Relaxed structures: amorphous Hf58La21Si21 oxide

A learned potential made each cell by melting and quenching, and DFT then relaxed it at 0 K.

A cell of the glass, with its volume free (Hf20La8O66Si7), relaxed in r2SCAN+rVV10:
101
Lattice="10.9986 0 0 0 10.9986 0 0 0 10.9986" pbc="T T T"
O 8.405 9.92 0.002
O 3.837 1.732 0.446
O 1.869 3.471 0.356
Hf 0.863 8.17 0.622
O 0.524 10.24 0.66
Hf 2.55 10.9 0.668
O 7.382 6.694 0.824
O 1.211 6.146 0.888
O 6.604 4.092 0.972
O 9.913 7.649 0.957
O 4.602 10.329 1.13
O 2.737 8.9 1.232
Hf 5.65 5.734 1.522
O 5.118 7.784 1.465
La 9.302 0.421 1.802
Hf 5.481 1.16 1.769
O 3.587 5.134 1.76
O 7.367 1.811 2.137
Hf 8.383 7.86 2.068
O 2.365 1.039 2.324
Hf 2.775 3.098 2.321
O 8.016 9.681 2.717
O 4.739 2.731 2.836
Hf 1.946 6.133 2.772
O 0.845 7.909 2.854
Hf 4.461 9.078 2.897
O 1.326 4.293 2.984
O 10.988 1.258 3.28
O 5.506 10.89 3.373
O 5.97 5.669 3.608
O 8.786 6.704 3.612
O 3.407 7.381 3.658
O 2.839 9.906 3.931
O 6.08 8.459 4.017
Hf 1.733 0.597 4.219
La 6.849 3.279 4.191
O 8.869 0.382 4.347
O 2.398 2.535 4.332
O 9.316 3.062 4.423
Si 9.926 1.578 4.524
Hf 7.096 10.349 4.544
Hf 1.647 8.345 4.724
O 1.472 6.208 4.816
Hf 7.171 6.86 4.833
O 6.736 1.279 5.307
La 10.382 5.134 5.267
O 0.727 10.107 5.278
O 8.264 8.661 5.512
La 3.993 6.068 5.635
O 10.927 1.287 5.746
O 7.831 5.179 5.763
Si 2.269 2.832 5.939
O 2.397 1.18 6.3
O 3.582 3.683 6.309
O 10.701 7.721 6.291
O 2.839 7.886 6.295
O 0.95 3.632 6.414
O 6.005 7.257 6.463
O 6.333 10.218 6.573
O 6.138 3.389 6.71
Si 9.416 8.636 6.664
Si 0.328 10.955 6.729
O 9.89 10.156 7.075
Hf 6.749 1.309 7.294
O 8.529 2.435 7.46
O 9.733 5.094 7.581
Hf 7.817 4.269 7.707
O 1.456 9.995 7.652
Hf 6.517 8.696 7.76
O 4.72 1.216 7.966
O 4.356 5.402 8.022
O 8.525 8.188 8.005
O 0.398 1.033 8.068
Hf 4.575 3.306 8.131
La 1.492 7.484 8.125
Hf 2.68 0.489 8.347
O 2.626 2.583 8.642
O 7.677 0.013 8.714
La 10.947 3.355 8.656
O 4.81 7.845 8.668
O 6.86 6.034 8.782
Si 5.279 6.305 8.973
O 6.489 3.027 9.081
O 1.388 5.264 9.139
La 10.238 10.621 9.569
O 10.952 8.249 9.712
O 8.757 4.25 9.808
O 3.313 10.148 9.781
O 6.145 9.347 9.868
La 9.01 6.615 9.951
O 3.964 3.815 10.096
O 1.799 1.151 10.225
O 2.578 7.478 10.217
Si 7.154 10.583 10.198
Si 2.841 2.558 10.376
O 4.79 6.204 10.539
Hf 2.662 5.419 10.643
Hf 4.323 8.569 10.711
O 9.305 1.674 10.756
Hf 7.615 2.85 10.769
O 6.521 0.905 10.903

A cell of the glass, with its volume free (Hf20La8O66Si7), relaxed in r2SCAN+rVV10:
101
Lattice="11.129 0 0 0 11.129 0 0 0 11.129" pbc="T T T"
O 4.57 9.392 0.013
Hf 9.89 1.058 0.095
Hf 1.456 5.934 0.112
O 4.065 2.254 0.529
O 8.918 10.49 0.628
Hf 4.295 0.117 0.745
Hf 5.409 7.669 0.935
O 0.293 10.955 0.903
Hf 9.744 4.172 1.026
O 7.075 8.568 1.229
O 6.142 0.138 1.367
O 1.43 7.738 1.473
O 0.085 5.362 1.636
La 9.627 8.351 1.57
Hf 3.148 3.65 1.712
O 9.464 2.225 1.753
O 2.855 5.642 1.813
O 2.728 10.529 1.839
O 5.943 5.969 2.186
O 1.745 2.438 2.252
Hf 1.117 0.611 2.498
O 4.653 8.644 2.498
O 8.166 4.145 2.611
O 8.474 6.667 2.749
Si 7.325 5.537 2.943
O 4.451 3.13 3.207
Hf 1.414 6.552 3.155
La 6.688 10.04 3.164
O 4.505 0.397 3.534
O 8.964 9.343 3.62
O 10.589 0.903 3.721
Hf 9.176 2.563 3.736
O 10.915 7.426 3.755
Hf 3.44 9.592 3.84
O 1.772 10.81 4.141
Si 4.368 1.865 4.209
O 2.674 7.765 4.151
O 8.002 0.799 4.305
O 10.731 3.574 4.306
O 2.164 5.054 4.419
O 6.989 5.568 4.567
La 4.498 6.296 4.659
O 5.336 8.742 4.872
Hf 9.664 10.712 4.893
La 9.172 7.102 5.045
O 3.012 2.098 5.178
O 5.455 1.941 5.447
O 8.079 3.199 5.402
Hf 1.101 3.836 5.647
O 3.441 10.132 5.876
Hf 1.894 0.393 6.072
O 0.136 10.398 6.076
Hf 7.349 1.454 6.212
O 8.761 9.156 6.232
O 5.125 4.599 6.341
O 9.181 0.701 6.625
Hf 7.125 4.612 6.558
O 11.048 5.214 6.571
O 0.808 2.036 6.677
O 6.577 10.664 6.707
Hf 4.885 9.071 6.832
O 7.739 6.47 6.895
Hf 4.225 2.883 6.995
O 4.33 7.188 6.951
O 2.59 4.008 7.206
Si 7.743 9.694 7.354
O 3.455 1.097 7.621
O 6.734 2.694 7.679
O 9.126 4.202 8.047
O 6.732 8.589 8.037
O 1.613 10.727 8.027
Hf 10.555 10.841 7.976
Si 10.432 5.195 8.079
O 9.803 6.721 8.363
O 4.021 9.749 8.536
O 6.588 5.027 8.592
O 8.593 10.325 8.565
Si 3.096 11.037 8.679
La 4.098 5.769 8.799
Hf 7.44 6.814 8.927
O 10.928 9.109 8.983
O 4.201 3.158 9.057
O 0.444 4.977 9.208
La 1.393 2.737 9.298
O 10.898 0.957 9.422
Hf 7.765 3.436 9.52
Si 10.143 7.831 9.523
O 5.338 0.883 10.011
O 8.274 1.622 10.141
O 5.822 6.998 10.125
O 8.642 8.025 10.135
O 2.772 0.327 10.217
O 2.738 7.032 10.181
Si 4.999 2.439 10.304
La 7.068 10.334 10.482
O 6.174 3.428 10.717
O 8.607 4.88 10.698
O 11.032 7.288 10.729
O 2.43 4.186 10.91
La 1.883 9.193 10.905
O 10.833 3.002 10.986

A cell of the glass, with its volume free (Hf20La8O66Si7), relaxed in r2SCAN+rVV10:
101
Lattice="10.9563 0 0 0 10.9563 0 0 0 10.9563" pbc="T T T"
O 5.149 0.49 0.195
O 0.018 6.137 0.171
La 7.279 10.594 0.235
O 6.875 8.169 0.311
O 8.856 4.424 0.724
La 2.19 7.283 0.704
Si 10.02 8.827 0.941
Hf 9.857 2.438 1.021
O 0.671 9.113 0.965
O 0.687 1.326 1.07
O 3.029 4.866 1.145
Hf 2.082 3.043 1.424
O 5.883 3.539 1.368
O 9.354 10.219 1.379
O 4.724 7.353 1.648
Si 4.561 0.566 1.665
O 0.212 3.841 1.665
Hf 4.919 5.254 1.707
Si 6.337 7.672 1.742
O 3.657 1.868 1.972
O 9.532 7.653 1.955
O 3.632 10.202 2.009
Hf 10.226 5.624 2.062
O 6.895 6.173 2.144
O 9.482 1.579 2.712
O 0.963 6.321 2.739
O 6.985 8.809 2.733
O 5.768 0.504 2.805
La 0.265 10.828 2.951
O 2.574 8.241 3.183
Si 3.376 9.591 3.517
O 2.002 3.021 3.623
O 5.067 4.944 3.677
O 9.071 5.931 3.774
Hf 8.753 8.03 3.955
O 7.277 3.306 4.058
Hf 7.1 5.261 4.139
La 5.031 2.57 4.184
O 10.899 8.613 4.213
Hf 6.56 10.225 4.32
O 2.462 10.657 4.321
O 4.713 9.244 4.384
O 8.622 10.045 4.383
Hf 1.52 7.165 4.544
O 10.476 3.694 4.615
O 6.657 7.205 4.72
Si 1.127 3.647 4.838
La 8.948 1.909 4.974
O 0.111 0.419 5.212
O 1.423 5.223 5.187
O 6.633 0.855 5.462
O 3.204 7.31 5.8
O 3.83 1.495 5.865
O 9.126 7.849 5.877
Hf 5.195 7.759 5.969
Hf 1.961 0.712 6.138
O 7.756 5.193 6.084
Hf 10.321 9.571 6.144
O 1.347 2.755 6.246
O 6.529 9.307 6.24
La 10.083 5.559 6.33
O 5.474 3.532 6.413
O 0.712 7.492 6.483
O 9.025 0.301 6.809
O 1.458 9.887 7.012
O 9.181 3.251 7.275
O 4.146 8.951 7.395
Hf 7.173 3.885 7.458
Hf 7.098 10.849 7.457
Hf 4.471 2.24 7.645
O 5.565 6.394 7.631
Hf 2.266 8.062 7.659
O 7.18 1.902 7.835
O 9.85 9.228 8.034
O 2.657 1.292 8.1
O 3.238 3.862 8.139
O 5.101 0.35 8.171
O 0.226 1.158 8.392
O 0.464 4.802 8.352
Hf 1.357 2.996 8.513
Hf 9.237 1.638 8.582
O 9.642 6.713 8.647
Si 4.641 9.825 8.696
Hf 4.405 5.326 8.888
O 6.162 9.316 9.003
O 5.686 3.513 9.074
O 3.06 6.731 9.12
Si 10.336 8.141 9.057
O 7.99 4.831 9.201
La 7.242 7.247 9.249
O 8.225 10.927 9.185
O 0.961 8.26 9.32
O 3.389 9.638 9.683
Hf 10.043 4.991 9.796
O 10.376 2.967 9.877
La 1.599 0.099 10.001
O 2.106 2.66 10.368
O 9.464 8.462 10.413
O 5.618 5.607 10.539
Hf 6.977 3.732 10.744
O 8.128 2.041 10.764

A cell of the glass, with its volume free (Hf20La6O63Si7), relaxed in r2SCAN+rVV10:
96
Lattice="10.6738 0 0 0 10.6738 0 0 0 10.6738" pbc="T T T"
La 1.389 0.275 0.029
O 4.222 4.383 -0.001
O 1.09 5.832 0.205
O 8.026 8.352 0.169
Si 9.063 1.252 0.469
La 7.107 4.16 0.527
O 9.332 5.142 0.538
O 1.153 3.359 0.718
O 3.376 6.894 0.678
Si 4.866 7.556 0.765
Hf 5.95 0.313 1.025
O 9.8 10.635 1.103
Hf 2.663 4.809 1.241
O 5.773 2.275 1.262
O 5.881 6.392 1.267
O 8.866 2.438 1.529
O 4.931 9.022 1.505
Hf 8.916 8.925 1.85
O 0.256 8.11 2.017
Hf 10.288 5.973 2.067
O 1.493 0.257 2.314
O 7.381 10.278 2.35
O 3.11 3.167 2.602
O 4.777 0.557 2.78
La 0.381 2.473 2.802
O 6.681 4.157 2.864
O 1.269 5.046 2.891
O 8.79 7.155 2.916
O 3.63 5.67 2.964
Hf 5.016 2.536 3.112
O 9.479 4.516 3.206
Hf 5.584 5.855 3.245
Hf 1.018 9.337 3.452
O 5.697 7.739 3.581
Hf 4.667 9.363 3.594
O 2.848 8.582 3.781
O 9.514 9.786 3.796
Hf 7.882 0.421 4.234
Hf 2.67 4.339 4.343
O 9.264 1.996 4.43
O 6.614 2.092 4.376
Hf 8.114 3.802 4.408
O 4.781 4.209 4.609
O 1.339 0.404 4.902
O 6.902 5.885 4.883
O 6.341 9.931 4.858
O 3.657 2.177 5.026
O 1.048 3.188 5.042
O 0.547 8.162 5.145
La 9.078 7.619 5.292
O 3.753 10.303 5.49
Si 2.762 0.921 5.565
O 9.29 5.067 5.848
O 1.958 5.444 5.906
O 5.196 7.828 6.138
O 8.573 0.182 6.171
Hf 10.425 0.973 6.174
Si 6.125 6.517 6.18
La 2.643 7.675 6.24
Hf 5.351 3.121 6.385
O 7.389 3.48 6.358
Hf 0.334 4.333 6.637
Hf 5.502 9.927 6.691
O 5.273 5.326 6.843
O 5.678 1.22 6.967
O 2.14 1.446 7
O 9.927 2.568 7.125
O 7.44 6.812 7.109
O 3.733 3.442 7.694
O 0.104 10.335 7.715
Hf 7.989 4.78 7.843
O 1.102 7.795 7.924
O 3.938 9.36 7.881
O 9.177 8.235 8.094
O 6.79 9.559 8.148
La 7.719 1.428 8.207
Si 2.516 2.491 8.255
O 9.983 5.188 8.307
O 6.157 3.499 8.422
O 1.306 3.594 8.413
Si 10.619 8.868 8.393
O 3.24 6.395 8.615
Hf 4.692 4.991 8.867
Hf 7.412 7.895 9.057
O 6.731 5.851 9.265
O 8.466 3.5 9.355
Si 4.304 9.408 9.439
O 2.771 1.639 9.541
Hf 1.93 7.344 9.848
Hf 10.449 3.923 9.947
O 5.277 8.066 9.872
O 5.042 0.046 9.962
O 10.119 1.741 9.98
O 0.337 8.817 9.975
O 2.907 9.137 10.199
O 7.626 0.81 10.499

A cell of the glass, with its volume free (Hf20La8O66Si7), relaxed in r2SCAN+rVV10:
101
Lattice="11.0795 0 0 0 11.0795 0 0 0 11.0795" pbc="T T T"
O 5.61 8.459 0.137
Hf 9.528 4.737 0.335
Hf 4.849 4.796 0.473
O 8.432 6.329 0.723
O 6.032 10.978 0.668
O 10.484 2.827 0.824
O 0.337 5.523 0.965
O 1.533 1.192 1.275
O 7.788 1.849 1.328
O 2.997 4.924 1.297
La 8.304 10.31 1.422
Hf 0.498 7.61 1.581
Si 5.278 8.225 1.731
La 4.145 0.962 1.762
Hf 1.41 3.538 1.822
O 4.868 6.665 1.851
O 6.112 4.358 1.979
O 9.754 8.564 2.089
O 4.197 9.358 2.117
O 10.027 0.429 2.243
O 2.373 7.54 2.176
O 9.227 4.363 2.389
O 6.705 8.39 2.526
Hf 9.358 2.37 2.594
O 3.031 2.72 2.731
O 0.959 9.424 2.881
Hf 0.822 0.489 3.041
Hf 3.279 5.907 3.083
La 8.304 6.324 3.135
O 0.284 2.436 3.355
O 1.546 4.91 3.409
O 10.935 6.894 3.422
O 2.756 0.143 3.582
Si 5.946 3.98 3.553
O 7.271 10.853 3.576
O 5.703 2.365 3.675
Hf 2.908 9.086 3.723
O 4.569 4.665 4.127
Hf 10.464 8.798 4.189
O 8.541 2.12 4.383
O 7.233 4.459 4.441
Hf 6.782 9.093 4.54
O 2.636 7.162 4.608
O 4.777 9.364 4.565
O 8.638 8.318 4.671
O 11.014 10.688 4.897
Hf 6.767 1.156 4.995
La 3.23 2.63 5.037
Hf 0.849 6.021 5.011
O 6.296 7.208 5.229
O 10.012 5.299 5.391
O 4.816 1.006 5.621
Hf 8.804 3.651 5.786
O 0.157 7.877 5.823
O 2.588 9.757 5.811
O 2.186 4.7 5.884
O 6.774 10.423 6.163
Hf 4.51 10.213 6.43
O 10.459 2.897 6.552
Hf 0.924 10.506 6.624
O 7.488 2.078 6.712
O 1.454 1.36 6.766
Si 5.89 7.145 6.801
O 4.965 5.849 7.181
O 5.039 8.465 7.26
O 8.229 4.635 7.389
La 9.655 6.499 7.497
Si 0.5 2.465 7.593
Hf 3.079 5.252 7.564
O 7.291 7.132 7.663
O 4.033 3.365 7.787
O 10.434 10.076 7.793
O 3.994 0.237 8.049
O 1.42 6.353 8.135
La 8.206 0.151 8.173
O 1.478 3.616 8.214
La 6.415 3.714 8.424
O 1.884 9.803 8.56
O 10.865 1.7 8.826
Si 3.003 10.808 9.185
O 9.477 8.079 9.334
O 6.718 9.826 9.436
Hf 3.044 2.902 9.529
Hf 0.132 9.024 9.467
O 6.869 1.614 9.573
O 10.329 5.266 9.585
O 3.212 5.036 9.675
O 2.228 1.014 9.824
Hf 1.182 5.541 10.041
La 7.327 7.336 9.967
O 5.986 5.424 10.085
O 8.206 3.545 10.427
O 3.971 10.219 10.355
O 9.085 0.834 10.499
O 0.979 7.562 10.629
Si 5.581 10.004 10.562
Hf 0.161 1.282 10.761
Si 7.915 1.981 10.777
O 1.499 3.411 10.778
O 4.501 2.89 10.926
O 0.025 10.315 10.862
